Relaxed surfaces of Ni3In2S2 (R-3m)

Miller indices refer to the conventional cell with roughly a = 5.4 Å, c = 13.5 Å. A slab's termination, or an adsorbate's site, needn't be the most stable one. Unless it was free, the lattice is the bulk crystal's, which may come from another functional.

A (0001) slab (4 In, 6 Ni and 4 S atoms), relaxed in RPBE with the first 8 atoms held:
14
Lattice="5.5045 0 0 -2.7522 4.767 0 0 0 22.7518" pbc="T T F"
In 0 0 5.706
S 0 3.178 6.672
Ni 0 1.589 8.225
In 2.752 1.589 8.225
Ni -1.376 3.973 8.225
Ni 1.376 3.973 8.225
S 0 0 9.721
In 0 3.178 10.53
S 2.752 1.589 11.354
Ni -1.336 2.407 12.786
Ni 1.336 2.407 12.786
Ni 0 4.721 12.786
In 0 0 12.904
S 0 3.178 14.343

A (0001) slab (4 In, 6 Ni and 4 S atoms), relaxed in RPBE with the first 8 atoms held:
14
Lattice="5.5045 0 0 -2.7522 4.767 0 0 0 22.7518" pbc="T T F"
S 0 3.178 5.919
In 0 0 7.355
Ni -1.337 2.406 7.474
Ni 1.337 2.406 7.474
Ni 0 4.722 7.474
S 2.752 1.589 8.913
In 0 3.178 9.721
S 0 0 10.53
In 2.752 1.589 11.84
Ni 0 1.606 11.986
Ni -1.362 3.964 11.986
Ni 1.362 3.964 11.986
S 0 3.178 13.557
In 0 0 14.505

A (0001) slab with CO added as an adsorbate (1 C, 4 In, 6 Ni, 1 O and 4 S atoms), relaxed in RPBE with the first 8 atoms held:
16
Lattice="5.5045 0 0 -2.7522 4.767 0 0 0 22.7518" pbc="T T F"
In 0 0 5.706
S 0 3.178 6.672
Ni 0 1.589 8.225
In 2.752 1.589 8.225
Ni -1.376 3.973 8.225
Ni 1.376 3.973 8.225
S 0 0 9.721
In 0 3.178 10.53
S 2.753 1.589 11.273
In 0.001 0 12.704
Ni 2.753 0.044 12.911
Ni 1.415 2.362 12.912
Ni 4.09 2.362 12.912
C 2.753 1.589 14.252
S 0 3.178 14.353
O 2.752 1.589 15.434

A (0001) slab with CO added as an adsorbate (1 C, 4 In, 6 Ni, 1 O and 4 S atoms), relaxed in RPBE with the first 8 atoms held:
16
Lattice="5.5045 0 0 -2.7522 4.767 0 0 0 22.7518" pbc="T T F"
S 0 3.178 5.919
In 0 0 7.355
Ni -1.337 2.406 7.474
Ni 1.337 2.406 7.474
Ni 0 4.722 7.474
S 2.752 1.589 8.913
In 0 3.178 9.721
S 0 0 10.53
In 2.752 1.59 11.834
Ni 0 1.607 11.987
Ni -1.361 3.964 11.987
Ni 1.361 3.964 11.987
S 0 3.178 13.558
In -0.001 0.001 14.511
C -0.766 2.754 18.469
O 0.178 3.279 18.833
